Relaxed structures from a DFT study of an adlayer of HCOO on Mo(111)

They can include metastable forms and reference structures, such as a clean host or a free molecule. Learned potentials proposed many of the starting structures, and made any amorphous part.

A slab (CHMo84O2), relaxed in rev-vdW-DF2 with the first 42 atoms held:
88
Lattice="11.7814 0 0 -5.8907 10.203 0 0 0 27.5" pbc="T T F"
Mo 9.257 0.486 6
Mo 1.683 1.943 6
Mo 5.891 3.401 6
Mo -1.683 4.859 6
Mo 2.525 6.316 6
Mo 6.732 7.774 6
Mo -0.841 9.231 6
Mo 6.732 0.972 6.909
Mo -0.841 2.429 6.909
Mo 3.366 3.887 6.909
Mo 7.574 5.344 6.909
Mo 0 6.802 6.909
Mo 4.208 8.26 6.909
Mo -3.366 9.717 6.909
Mo 0 0 7.818
Mo 4.208 1.458 7.818
Mo 8.415 2.915 7.818
Mo 0.842 4.373 7.818
Mo 5.049 5.83 7.818
Mo -2.525 7.288 7.818
Mo 1.683 8.745 7.818
Mo 9.257 0.486 8.727
Mo 1.683 1.943 8.727
Mo 5.891 3.401 8.727
Mo -1.683 4.859 8.727
Mo 2.525 6.316 8.727
Mo 6.732 7.774 8.727
Mo -0.841 9.231 8.727
Mo 6.732 0.972 9.636
Mo -0.841 2.429 9.636
Mo 3.366 3.887 9.636
Mo 7.574 5.344 9.636
Mo 0 6.802 9.636
Mo 4.208 8.26 9.636
Mo -3.366 9.717 9.636
Mo 0 0 10.545
Mo 4.208 1.458 10.545
Mo 8.415 2.915 10.545
Mo 0.842 4.373 10.545
Mo 5.049 5.83 10.545
Mo -2.525 7.288 10.545
Mo 1.683 8.745 10.545
Mo 9.262 0.486 11.459
Mo 1.68 1.946 11.465
Mo 5.889 3.402 11.467
Mo -1.677 4.863 11.467
Mo 2.527 6.313 11.465
Mo 6.733 7.77 11.467
Mo -0.845 9.23 11.467
Mo 6.731 0.965 12.39
Mo -0.844 2.429 12.398
Mo 3.363 3.883 12.404
Mo 7.575 5.335 12.408
Mo 0.004 6.8 12.407
Mo 4.204 8.252 12.397
Mo -3.368 9.711 12.401
Mo 4.201 1.456 13.287
Mo 8.412 2.914 13.261
Mo 0.833 4.378 13.295
Mo 5.05 5.833 13.296
Mo -2.527 7.276 13.299
Mo 1.68 8.743 13.259
Mo -5.89 10.2 13.288
Mo 9.25 0.481 14.23
Mo 1.678 1.944 14.293
Mo 5.897 3.405 14.273
Mo -1.713 4.836 14.289
Mo 2.507 6.336 14.289
Mo 6.726 7.774 14.295
Mo -0.836 9.212 14.273
Mo 6.714 0.968 14.993
Mo -0.872 2.424 15.022
Mo 3.368 3.892 15.019
Mo 7.575 5.307 15.04
Mo 0.011 6.817 15.038
Mo 4.178 8.268 15.023
Mo -3.36 9.708 15.02
Mo 4.174 1.456 15.733
Mo 0.827 4.371 15.736
Mo 5.035 5.832 15.739
Mo -2.537 7.275 15.742
Mo -5.889 10.2 15.73
Mo 8.409 2.832 15.828
Mo 1.704 8.808 15.831
O 8.082 1.855 17.675
O 1.795 9.822 17.681
C 7.928 0.731 18.24
H 8 0.721 19.343

A slab (CHMo84O2), relaxed in rev-vdW-DF2 with the first 42 atoms held:
88
Lattice="11.7814 0 0 -5.8907 10.203 0 0 0 27.5" pbc="T T F"
Mo 9.257 0.486 6
Mo 1.683 1.943 6
Mo 5.891 3.401 6
Mo -1.683 4.859 6
Mo 2.525 6.316 6
Mo 6.732 7.774 6
Mo -0.841 9.231 6
Mo 6.732 0.972 6.909
Mo -0.841 2.429 6.909
Mo 3.366 3.887 6.909
Mo 7.574 5.344 6.909
Mo 0 6.802 6.909
Mo 4.208 8.26 6.909
Mo -3.366 9.717 6.909
Mo 0 0 7.818
Mo 4.208 1.458 7.818
Mo 8.415 2.915 7.818
Mo 0.842 4.373 7.818
Mo 5.049 5.83 7.818
Mo -2.525 7.288 7.818
Mo 1.683 8.745 7.818
Mo 9.257 0.486 8.727
Mo 1.683 1.943 8.727
Mo 5.891 3.401 8.727
Mo -1.683 4.859 8.727
Mo 2.525 6.316 8.727
Mo 6.732 7.774 8.727
Mo -0.841 9.231 8.727
Mo 6.732 0.972 9.636
Mo -0.841 2.429 9.636
Mo 3.366 3.887 9.636
Mo 7.574 5.344 9.636
Mo 0 6.802 9.636
Mo 4.208 8.26 9.636
Mo -3.366 9.717 9.636
Mo 0 0 10.545
Mo 4.208 1.458 10.545
Mo 8.415 2.915 10.545
Mo 0.842 4.373 10.545
Mo 5.049 5.83 10.545
Mo -2.525 7.288 10.545
Mo 1.683 8.745 10.545
Mo 9.256 0.488 11.467
Mo 1.684 1.944 11.465
Mo 5.894 3.404 11.469
Mo -1.683 4.857 11.466
Mo 2.524 6.318 11.466
Mo 6.73 7.772 11.463
Mo -0.839 9.232 11.466
Mo 6.733 0.969 12.397
Mo -0.843 2.427 12.399
Mo 3.368 3.889 12.401
Mo 7.581 5.337 12.372
Mo -0.009 6.8 12.396
Mo 4.206 8.249 12.395
Mo -3.364 9.706 12.397
Mo 11.777 0 13.293
Mo 4.196 1.458 13.29
Mo 8.41 2.929 13.301
Mo 0.84 4.377 13.293
Mo 5.059 5.827 13.301
Mo -2.535 7.272 13.278
Mo 1.681 8.742 13.289
Mo 6.74 7.763 14.237
Mo 9.251 0.49 14.288
Mo 1.676 1.945 14.281
Mo 5.891 3.409 14.264
Mo -1.705 4.881 14.286
Mo 2.525 6.313 14.284
Mo -0.857 9.216 14.277
Mo 6.718 0.974 15.014
Mo -0.844 2.442 15.02
Mo 3.374 3.896 15.029
Mo -0.021 6.809 15.027
Mo 4.215 8.241 15.021
Mo -3.37 9.694 15.017
Mo 7.57 5.342 15.087
Mo 11.767 0.003 15.734
Mo 4.2 1.448 15.733
Mo 0.842 4.371 15.74
Mo 1.677 8.74 15.735
Mo 8.438 2.842 15.755
Mo 5.005 5.843 15.791
Mo -2.493 7.332 15.841
O 6.777 5.581 17.158
O -3.383 7.01 17.763
C 7.335 6.388 17.997
H 6.841 6.511 18.977

A slab (CHMo84O2), relaxed in rev-vdW-DF2 with the first 42 atoms held:
88
Lattice="11.7814 0 0 -5.8907 10.203 0 0 0 27.5" pbc="T T F"
Mo 9.257 0.486 6
Mo 1.683 1.943 6
Mo 5.891 3.401 6
Mo -1.683 4.859 6
Mo 2.525 6.316 6
Mo 6.732 7.774 6
Mo -0.841 9.231 6
Mo 6.732 0.972 6.909
Mo -0.841 2.429 6.909
Mo 3.366 3.887 6.909
Mo 7.574 5.344 6.909
Mo 0 6.802 6.909
Mo 4.208 8.26 6.909
Mo -3.366 9.717 6.909
Mo 0 0 7.818
Mo 4.208 1.458 7.818
Mo 8.415 2.915 7.818
Mo 0.842 4.373 7.818
Mo 5.049 5.83 7.818
Mo -2.525 7.288 7.818
Mo 1.683 8.745 7.818
Mo 9.257 0.486 8.727
Mo 1.683 1.943 8.727
Mo 5.891 3.401 8.727
Mo -1.683 4.859 8.727
Mo 2.525 6.316 8.727
Mo 6.732 7.774 8.727
Mo -0.841 9.231 8.727
Mo 6.732 0.972 9.636
Mo -0.841 2.429 9.636
Mo 3.366 3.887 9.636
Mo 7.574 5.344 9.636
Mo 0 6.802 9.636
Mo 4.208 8.26 9.636
Mo -3.366 9.717 9.636
Mo 0 0 10.545
Mo 4.208 1.458 10.545
Mo 8.415 2.915 10.545
Mo 0.842 4.373 10.545
Mo 5.049 5.83 10.545
Mo -2.525 7.288 10.545
Mo 1.683 8.745 10.545
Mo 9.255 0.487 11.468
Mo 1.685 1.943 11.467
Mo 5.893 3.404 11.469
Mo -1.681 4.854 11.468
Mo 2.525 6.317 11.466
Mo 6.726 7.771 11.464
Mo -0.838 9.233 11.467
Mo 6.732 0.968 12.397
Mo -0.842 2.425 12.397
Mo 3.366 3.89 12.405
Mo 7.577 5.34 12.357
Mo -0.007 6.802 12.401
Mo 4.206 8.248 12.396
Mo -3.366 9.704 12.393
Mo 11.774 0.002 13.293
Mo 4.192 1.454 13.296
Mo 8.403 2.942 13.305
Mo 0.846 4.378 13.298
Mo 5.068 5.826 13.309
Mo -2.538 7.266 13.261
Mo 1.678 8.743 13.295
Mo 5.87 3.399 14.236
Mo -1.678 4.885 14.241
Mo 6.749 7.762 14.222
Mo 9.247 0.492 14.28
Mo 1.675 1.948 14.278
Mo 2.531 6.312 14.272
Mo -0.87 9.203 14.274
Mo 6.714 0.976 15.012
Mo -0.846 2.445 15.02
Mo 3.38 3.906 15.038
Mo -0.024 6.809 15.035
Mo 4.213 8.234 15.022
Mo -3.365 9.682 15.016
Mo 7.579 5.363 15.101
Mo 4.203 1.44 15.737
Mo 0.848 4.368 15.747
Mo 1.67 8.744 15.739
Mo 5.875 10.2 15.731
Mo 8.442 2.836 15.752
Mo 5.031 5.865 15.822
Mo -2.559 7.337 15.912
O 6.695 5.544 17.101
C 8.002 5.789 17.384
O -3.347 7 17.721
H 8.495 4.952 17.909

A slab (C3H3Mo84O6), relaxed in rev-vdW-DF2 with the first 42 atoms held:
96
Lattice="11.7814 0 0 -5.8907 10.203 0 0 0 27.5" pbc="T T F"
Mo 9.257 0.486 6
Mo 1.683 1.943 6
Mo 5.891 3.401 6
Mo -1.683 4.859 6
Mo 2.525 6.316 6
Mo 6.732 7.774 6
Mo -0.841 9.231 6
Mo 6.732 0.972 6.909
Mo -0.841 2.429 6.909
Mo 3.366 3.887 6.909
Mo 7.574 5.344 6.909
Mo 0 6.802 6.909
Mo 4.208 8.26 6.909
Mo -3.366 9.717 6.909
Mo 0 0 7.818
Mo 4.208 1.458 7.818
Mo 8.415 2.915 7.818
Mo 0.842 4.373 7.818
Mo 5.049 5.83 7.818
Mo -2.525 7.288 7.818
Mo 1.683 8.745 7.818
Mo 9.257 0.486 8.727
Mo 1.683 1.943 8.727
Mo 5.891 3.401 8.727
Mo -1.683 4.859 8.727
Mo 2.525 6.316 8.727
Mo 6.732 7.774 8.727
Mo -0.841 9.231 8.727
Mo 6.732 0.972 9.636
Mo -0.841 2.429 9.636
Mo 3.366 3.887 9.636
Mo 7.574 5.344 9.636
Mo 0 6.802 9.636
Mo 4.208 8.26 9.636
Mo -3.366 9.717 9.636
Mo 0 0 10.545
Mo 4.208 1.458 10.545
Mo 8.415 2.915 10.545
Mo 0.842 4.373 10.545
Mo 5.049 5.83 10.545
Mo -2.525 7.288 10.545
Mo 1.683 8.745 10.545
Mo 9.256 0.487 11.47
Mo 1.678 1.941 11.468
Mo 5.892 3.403 11.467
Mo -1.684 4.857 11.465
Mo 2.525 6.314 11.465
Mo 6.732 7.776 11.47
Mo -0.837 9.231 11.467
Mo 6.73 0.973 12.387
Mo -0.851 2.413 12.371
Mo 3.368 3.883 12.39
Mo 7.584 5.335 12.36
Mo -0.003 6.798 12.382
Mo 4.209 8.259 12.388
Mo -3.355 9.705 12.365
Mo 0.002 0.009 13.316
Mo 4.195 1.446 13.286
Mo 8.418 2.921 13.292
Mo 0.831 4.362 13.307
Mo 5.059 5.825 13.303
Mo -2.533 7.291 13.291
Mo 1.679 8.748 13.303
Mo 1.686 1.935 14.2
Mo 5.904 3.38 14.229
Mo -1.707 4.87 14.212
Mo 2.523 6.309 14.241
Mo 6.74 7.779 14.203
Mo -0.876 9.23 14.249
Mo 9.249 0.515 14.261
Mo 6.706 0.985 15.031
Mo 3.368 3.89 15.021
Mo -0.01 6.796 15.022
Mo 4.208 8.257 15.021
Mo -0.852 2.421 15.078
Mo 7.573 5.337 15.065
Mo -3.361 9.696 15.082
Mo 1.685 8.725 15.74
Mo 4.24 1.49 15.834
Mo 8.377 2.869 15.847
Mo 0.871 4.412 15.776
Mo 5.005 5.828 15.778
Mo -2.459 7.264 15.842
Mo 5.843 10.155 15.79
O 6.78 5.579 17.139
O -0.375 3.15 17.155
O -4.171 9.963 17.153
O 9.247 3.378 17.734
O 3.372 1.145 17.77
O -3.323 6.926 17.77
C 2.306 0.527 18.006
C -1.308 3.548 17.954
C 7.366 6.341 17.992
H -0.992 4.049 18.886
H 1.832 0.628 18.998
H 6.875 6.471 18.972

A slab (C3H3Mo84O6), relaxed in rev-vdW-DF2 with the first 42 atoms held:
96
Lattice="11.7814 0 0 -5.8907 10.203 0 0 0 27.5" pbc="T T F"
Mo 9.257 0.486 6
Mo 1.683 1.943 6
Mo 5.891 3.401 6
Mo -1.683 4.859 6
Mo 2.525 6.316 6
Mo 6.732 7.774 6
Mo -0.841 9.231 6
Mo 6.732 0.972 6.909
Mo -0.841 2.429 6.909
Mo 3.366 3.887 6.909
Mo 7.574 5.344 6.909
Mo 0 6.802 6.909
Mo 4.208 8.26 6.909
Mo -3.366 9.717 6.909
Mo 0 0 7.818
Mo 4.208 1.458 7.818
Mo 8.415 2.915 7.818
Mo 0.842 4.373 7.818
Mo 5.049 5.83 7.818
Mo -2.525 7.288 7.818
Mo 1.683 8.745 7.818
Mo 9.257 0.486 8.727
Mo 1.683 1.943 8.727
Mo 5.891 3.401 8.727
Mo -1.683 4.859 8.727
Mo 2.525 6.316 8.727
Mo 6.732 7.774 8.727
Mo -0.841 9.231 8.727
Mo 6.732 0.972 9.636
Mo -0.841 2.429 9.636
Mo 3.366 3.887 9.636
Mo 7.574 5.344 9.636
Mo 0 6.802 9.636
Mo 4.208 8.26 9.636
Mo -3.366 9.717 9.636
Mo 0 0 10.545
Mo 4.208 1.458 10.545
Mo 8.415 2.915 10.545
Mo 0.842 4.373 10.545
Mo 5.049 5.83 10.545
Mo -2.525 7.288 10.545
Mo 1.683 8.745 10.545
Mo 9.261 0.483 11.47
Mo 1.683 1.941 11.472
Mo 5.891 3.398 11.465
Mo -1.684 4.859 11.469
Mo 2.519 6.315 11.464
Mo 6.729 7.778 11.466
Mo -0.844 9.231 11.466
Mo 6.727 0.964 12.383
Mo -0.835 2.421 12.392
Mo 3.367 3.879 12.389
Mo 7.568 5.346 12.386
Mo -0.011 6.805 12.362
Mo 4.197 8.251 12.361
Mo -3.378 9.707 12.37
Mo 4.197 1.447 13.305
Mo 8.413 2.913 13.3
Mo 0.836 4.384 13.307
Mo 5.038 5.831 13.282
Mo -2.523 7.293 13.292
Mo 1.684 8.73 13.291
Mo 5.888 10.182 13.313
Mo 9.24 0.458 14.226
Mo 1.671 1.927 14.241
Mo 5.87 3.415 14.249
Mo -1.697 4.88 14.233
Mo 2.532 6.323 14.212
Mo 6.75 7.756 14.226
Mo -0.827 9.203 14.214
Mo 6.724 0.962 15.019
Mo -0.825 2.421 15.022
Mo 3.365 3.881 15.035
Mo 7.562 5.344 15.027
Mo -0.016 6.804 15.074
Mo 4.187 8.242 15.062
Mo -3.383 9.708 15.078
Mo 8.393 2.912 15.734
Mo 11.732 0.026 15.795
Mo 4.221 1.488 15.778
Mo 0.837 4.324 15.775
Mo 5.035 5.768 15.834
Mo -2.575 7.236 15.847
Mo 1.646 8.802 15.843
O 0.371 6.05 17.142
O 3.172 0.059 17.152
O 4.744 8.806 17.152
O 5.025 6.672 17.784
O 1.529 7.868 17.764
O -2.283 8.145 17.759
C 1.089 6.707 17.982
C 5.044 7.906 18.021
C -2.245 9.387 17.969
H 1.316 6.219 18.945
H -1.799 9.761 18.906
H 5.323 8.256 19.03

A slab (C3H3Mo84O6), relaxed in rev-vdW-DF2 with the first 42 atoms held:
96
Lattice="11.7814 0 0 -5.8907 10.203 0 0 0 27.5" pbc="T T F"
Mo 9.257 0.486 6
Mo 1.683 1.943 6
Mo 5.891 3.401 6
Mo -1.683 4.859 6
Mo 2.525 6.316 6
Mo 6.732 7.774 6
Mo -0.841 9.231 6
Mo 6.732 0.972 6.909
Mo -0.841 2.429 6.909
Mo 3.366 3.887 6.909
Mo 7.574 5.344 6.909
Mo 0 6.802 6.909
Mo 4.208 8.26 6.909
Mo -3.366 9.717 6.909
Mo 0 0 7.818
Mo 4.208 1.458 7.818
Mo 8.415 2.915 7.818
Mo 0.842 4.373 7.818
Mo 5.049 5.83 7.818
Mo -2.525 7.288 7.818
Mo 1.683 8.745 7.818
Mo 9.257 0.486 8.727
Mo 1.683 1.943 8.727
Mo 5.891 3.401 8.727
Mo -1.683 4.859 8.727
Mo 2.525 6.316 8.727
Mo 6.732 7.774 8.727
Mo -0.841 9.231 8.727
Mo 6.732 0.972 9.636
Mo -0.841 2.429 9.636
Mo 3.366 3.887 9.636
Mo 7.574 5.344 9.636
Mo 0 6.802 9.636
Mo 4.208 8.26 9.636
Mo -3.366 9.717 9.636
Mo 0 0 10.545
Mo 4.208 1.458 10.545
Mo 8.415 2.915 10.545
Mo 0.842 4.373 10.545
Mo 5.049 5.83 10.545
Mo -2.525 7.288 10.545
Mo 1.683 8.745 10.545
Mo 9.258 0.487 11.468
Mo 1.683 1.938 11.47
Mo 5.892 3.401 11.47
Mo -1.682 4.858 11.466
Mo 2.523 6.317 11.466
Mo 6.729 7.774 11.469
Mo -0.841 9.235 11.468
Mo 6.723 0.982 12.368
Mo -0.853 2.434 12.363
Mo 3.365 3.879 12.386
Mo 7.581 5.34 12.387
Mo -0.002 6.796 12.389
Mo 4.21 8.257 12.387
Mo -3.379 9.705 12.368
Mo 0.002 0.002 13.313
Mo 4.209 1.446 13.311
Mo 8.419 2.91 13.292
Mo 0.829 4.364 13.282
Mo 5.051 5.827 13.302
Mo -2.53 7.294 13.286
Mo 1.673 8.752 13.307
Mo 9.256 0.495 14.204
Mo 1.679 1.942 14.199
Mo -1.692 4.848 14.245
Mo 2.501 6.306 14.237
Mo -0.852 9.231 14.203
Mo 5.915 3.381 14.254
Mo 6.751 7.782 14.258
Mo 3.361 3.88 15.016
Mo 7.593 5.347 15.032
Mo 0.002 6.793 15.027
Mo 4.198 8.257 15.021
Mo 6.724 0.971 15.077
Mo -0.851 2.428 15.073
Mo -3.384 9.706 15.075
Mo 5.025 5.826 15.738
Mo 4.179 1.514 15.786
Mo 8.38 2.984 15.845
Mo 0.859 4.423 15.828
Mo -2.522 7.237 15.836
Mo 1.693 8.697 15.779
Mo 5.838 10.157 15.791
O 3.099 0.096 17.163
O 7.091 0.209 17.157
O -0.468 1.678 17.151
O 8.3 2.008 17.744
O 0.648 3.522 17.771
O -2.33 8.183 17.758
C 7.857 0.854 17.971
C 0.209 2.369 18
C -2.35 9.414 17.994
H 8.11 0.356 18.923
H 0.399 1.904 18.984
H -1.981 9.783 18.968

A slab (C3H3Mo84O6), relaxed in rev-vdW-DF2 with the first 42 atoms held:
96
Lattice="11.7814 0 0 -5.8907 10.203 0 0 0 27.5" pbc="T T F"
Mo 9.257 0.486 6
Mo 1.683 1.943 6
Mo 5.891 3.401 6
Mo -1.683 4.859 6
Mo 2.525 6.316 6
Mo 6.732 7.774 6
Mo -0.841 9.231 6
Mo 6.732 0.972 6.909
Mo -0.841 2.429 6.909
Mo 3.366 3.887 6.909
Mo 7.574 5.344 6.909
Mo 0 6.802 6.909
Mo 4.208 8.26 6.909
Mo -3.366 9.717 6.909
Mo 0 0 7.818
Mo 4.208 1.458 7.818
Mo 8.415 2.915 7.818
Mo 0.842 4.373 7.818
Mo 5.049 5.83 7.818
Mo -2.525 7.288 7.818
Mo 1.683 8.745 7.818
Mo 9.257 0.486 8.727
Mo 1.683 1.943 8.727
Mo 5.891 3.401 8.727
Mo -1.683 4.859 8.727
Mo 2.525 6.316 8.727
Mo 6.732 7.774 8.727
Mo -0.841 9.231 8.727
Mo 6.732 0.972 9.636
Mo -0.841 2.429 9.636
Mo 3.366 3.887 9.636
Mo 7.574 5.344 9.636
Mo 0 6.802 9.636
Mo 4.208 8.26 9.636
Mo -3.366 9.717 9.636
Mo 0 0 10.545
Mo 4.208 1.458 10.545
Mo 8.415 2.915 10.545
Mo 0.842 4.373 10.545
Mo 5.049 5.83 10.545
Mo -2.525 7.288 10.545
Mo 1.683 8.745 10.545
Mo 9.255 0.487 11.467
Mo 1.682 1.941 11.466
Mo 5.895 3.404 11.47
Mo -1.682 4.861 11.467
Mo 2.525 6.319 11.466
Mo 6.733 7.775 11.469
Mo -0.839 9.232 11.47
Mo 6.721 0.981 12.365
Mo -0.849 2.426 12.384
Mo 3.377 3.88 12.389
Mo 7.587 5.334 12.368
Mo -0.001 6.807 12.387
Mo 4.204 8.255 12.389
Mo -3.352 9.706 12.364
Mo 4.207 1.446 13.29
Mo 8.403 2.919 13.29
Mo 0.842 4.374 13.3
Mo 5.059 5.83 13.31
Mo -2.537 7.285 13.296
Mo 1.677 8.762 13.307
Mo -5.881 10.2 13.31
Mo 9.244 0.5 14.216
Mo 1.703 1.932 14.206
Mo 5.903 3.384 14.236
Mo -1.712 4.879 14.245
Mo 2.525 6.319 14.246
Mo 6.743 7.777 14.201
Mo -0.865 9.238 14.238
Mo -0.857 2.425 15.01
Mo 3.381 3.879 15.018
Mo 0.001 6.821 15.022
Mo 4.194 8.265 15.028
Mo 6.703 0.988 15.08
Mo 7.581 5.322 15.086
Mo -3.361 9.689 15.081
Mo 0.838 4.374 15.73
Mo 11.725 0.015 15.775
Mo 4.19 1.514 15.847
Mo 4.992 5.836 15.78
Mo -2.458 7.27 15.846
Mo 1.701 8.707 15.784
Mo 8.481 2.91 15.853
O 6.758 5.621 17.149
O -4.195 9.957 17.144
O 7.041 0.206 17.155
O 3.343 1.141 17.774
O 8.214 2.018 17.775
O -3.395 7.043 17.751
C 2.257 0.544 17.991
C 7.755 0.868 17.999
C 7.3 6.449 17.973
H 6.777 6.62 18.93
H 7.95 0.391 18.974
H 1.75 0.685 18.96

A slab (C6H6Mo84O12), relaxed in rev-vdW-DF2 with the first 42 atoms held:
108
Lattice="11.7814 0 0 -5.8907 10.203 0 0 0 27.5" pbc="T T F"
Mo 9.257 0.486 6
Mo 1.683 1.943 6
Mo 5.891 3.401 6
Mo -1.683 4.859 6
Mo 2.525 6.316 6
Mo 6.732 7.774 6
Mo -0.841 9.231 6
Mo 6.732 0.972 6.909
Mo -0.841 2.429 6.909
Mo 3.366 3.887 6.909
Mo 7.574 5.344 6.909
Mo 0 6.802 6.909
Mo 4.208 8.26 6.909
Mo -3.366 9.717 6.909
Mo 0 0 7.818
Mo 4.208 1.458 7.818
Mo 8.415 2.915 7.818
Mo 0.842 4.373 7.818
Mo 5.049 5.83 7.818
Mo -2.525 7.288 7.818
Mo 1.683 8.745 7.818
Mo 9.257 0.486 8.727
Mo 1.683 1.943 8.727
Mo 5.891 3.401 8.727
Mo -1.683 4.859 8.727
Mo 2.525 6.316 8.727
Mo 6.732 7.774 8.727
Mo -0.841 9.231 8.727
Mo 6.732 0.972 9.636
Mo -0.841 2.429 9.636
Mo 3.366 3.887 9.636
Mo 7.574 5.344 9.636
Mo 0 6.802 9.636
Mo 4.208 8.26 9.636
Mo -3.366 9.717 9.636
Mo 0 0 10.545
Mo 4.208 1.458 10.545
Mo 8.415 2.915 10.545
Mo 0.842 4.373 10.545
Mo 5.049 5.83 10.545
Mo -2.525 7.288 10.545
Mo 1.683 8.745 10.545
Mo 9.258 0.483 11.471
Mo 1.681 1.939 11.471
Mo 5.89 3.4 11.467
Mo -1.68 4.858 11.469
Mo 2.519 6.314 11.47
Mo 6.73 7.773 11.466
Mo -0.84 9.231 11.47
Mo 6.72 0.975 12.352
Mo -0.842 2.436 12.365
Mo 3.358 3.874 12.354
Mo 7.571 5.344 12.373
Mo -0.004 6.805 12.359
Mo 4.198 8.245 12.359
Mo -3.376 9.709 12.357
Mo 4.205 1.453 13.301
Mo 8.423 2.91 13.3
Mo 0.841 4.369 13.303
Mo 5.03 5.821 13.297
Mo -2.517 7.288 13.298
Mo 1.681 8.744 13.31
Mo 5.88 10.192 13.31
Mo 9.239 0.479 14.171
Mo 1.694 1.929 14.194
Mo 5.882 3.398 14.193
Mo -1.673 4.857 14.212
Mo 2.511 6.305 14.193
Mo 6.736 7.765 14.197
Mo -0.837 9.237 14.196
Mo 7.56 5.344 15.023
Mo 6.72 0.992 15.063
Mo -0.827 2.436 15.084
Mo 3.365 3.857 15.077
Mo 0.005 6.816 15.079
Mo 4.198 8.221 15.069
Mo -3.387 9.695 15.071
Mo 8.375 3.006 15.832
Mo -2.582 7.228 15.837
Mo 5.848 10.181 15.792
Mo 4.171 1.438 15.862
Mo 0.808 4.372 15.855
Mo 5.047 5.815 15.854
Mo 1.648 8.772 15.861
O 3.017 0.014 17.183
O 6.992 0.326 17.165
O -0.455 1.679 17.178
O 3.888 4.417 17.16
O 0.309 6.099 17.164
O 4.681 8.844 17.168
O 8.157 2.14 17.781
O 4.593 2.378 17.778
O 0.942 3.332 17.774
O 5.313 6.783 17.803
O 1.706 7.739 17.786
O -2.35 8.117 17.779
C 7.687 0.997 18.014
C 0.379 2.233 17.986
C 4.476 3.611 17.978
C 1.142 6.638 17.988
C 5.165 8.004 18.021
C -2.382 9.354 18.004
H 0.599 1.69 18.924
H 4.883 4.056 18.903
H 1.353 6.077 18.916
H 7.868 0.526 18.997
H 5.453 8.414 19.008
H -1.972 9.744 18.953

A slab (C6H6Mo84O12), relaxed in rev-vdW-DF2 with the first 42 atoms held:
108
Lattice="11.7814 0 0 -5.8907 10.203 0 0 0 27.5" pbc="T T F"
Mo 9.257 0.486 6
Mo 1.683 1.943 6
Mo 5.891 3.401 6
Mo -1.683 4.859 6
Mo 2.525 6.316 6
Mo 6.732 7.774 6
Mo -0.841 9.231 6
Mo 6.732 0.972 6.909
Mo -0.841 2.429 6.909
Mo 3.366 3.887 6.909
Mo 7.574 5.344 6.909
Mo 0 6.802 6.909
Mo 4.208 8.26 6.909
Mo -3.366 9.717 6.909
Mo 0 0 7.818
Mo 4.208 1.458 7.818
Mo 8.415 2.915 7.818
Mo 0.842 4.373 7.818
Mo 5.049 5.83 7.818
Mo -2.525 7.288 7.818
Mo 1.683 8.745 7.818
Mo 9.257 0.486 8.727
Mo 1.683 1.943 8.727
Mo 5.891 3.401 8.727
Mo -1.683 4.859 8.727
Mo 2.525 6.316 8.727
Mo 6.732 7.774 8.727
Mo -0.841 9.231 8.727
Mo 6.732 0.972 9.636
Mo -0.841 2.429 9.636
Mo 3.366 3.887 9.636
Mo 7.574 5.344 9.636
Mo 0 6.802 9.636
Mo 4.208 8.26 9.636
Mo -3.366 9.717 9.636
Mo 0 0 10.545
Mo 4.208 1.458 10.545
Mo 8.415 2.915 10.545
Mo 0.842 4.373 10.545
Mo 5.049 5.83 10.545
Mo -2.525 7.288 10.545
Mo 1.683 8.745 10.545
Mo 9.253 0.483 11.471
Mo 1.681 1.944 11.466
Mo 5.896 3.4 11.467
Mo -1.687 4.859 11.472
Mo 2.52 6.314 11.466
Mo 6.734 7.775 11.469
Mo -0.841 9.231 11.47
Mo 6.729 0.978 12.361
Mo -0.852 2.415 12.36
Mo 3.367 3.883 12.369
Mo 7.568 5.35 12.356
Mo -0.009 6.808 12.365
Mo 4.197 8.252 12.351
Mo -3.374 9.721 12.35
Mo 4.215 1.454 13.298
Mo 8.412 2.911 13.305
Mo 0.82 4.369 13.308
Mo 5.056 5.83 13.294
Mo -2.523 7.293 13.314
Mo 1.674 8.739 13.305
Mo 5.886 10.196 13.3
Mo 9.255 0.469 14.195
Mo 1.683 1.93 14.186
Mo 5.898 3.409 14.213
Mo -1.715 4.861 14.182
Mo 2.529 6.318 14.187
Mo 6.738 7.783 14.192
Mo -0.837 9.226 14.196
Mo 3.352 3.888 15.022
Mo 6.735 0.986 15.084
Mo -0.845 2.396 15.073
Mo 7.574 5.361 15.078
Mo -0.003 6.8 15.094
Mo 4.187 8.233 15.06
Mo -3.378 9.741 15.06
Mo 4.163 1.554 15.837
Mo 0.851 4.353 15.785
Mo 4.985 5.779 15.836
Mo 8.385 2.925 15.856
Mo -2.565 7.339 15.865
Mo 1.649 8.747 15.855
Mo 5.848 10.188 15.858
O 7.061 0.268 17.174
O -0.288 2.987 17.163
O 7.858 4.647 17.162
O 0.401 6.042 17.166
O 4.686 8.769 17.162
O -3.132 9.092 17.167
O 3.908 0.711 17.789
O 0.387 0.93 17.768
O 8.505 1.878 17.772
O -2.587 6.33 17.797
O 5.13 6.661 17.788
O 1.788 7.703 17.763
C 7.92 0.79 17.982
C 0.283 2.163 17.974
C 8.661 5.215 17.996
C 1.263 6.58 17.957
C 5.094 7.898 18.015
C -2.456 9.773 18.024
H 8.137 0.223 18.906
H 0.687 2.587 18.911
H 8.868 4.667 18.933
H 1.529 6.012 18.867
H 5.429 8.278 18.997
H -2.298 9.313 19.015
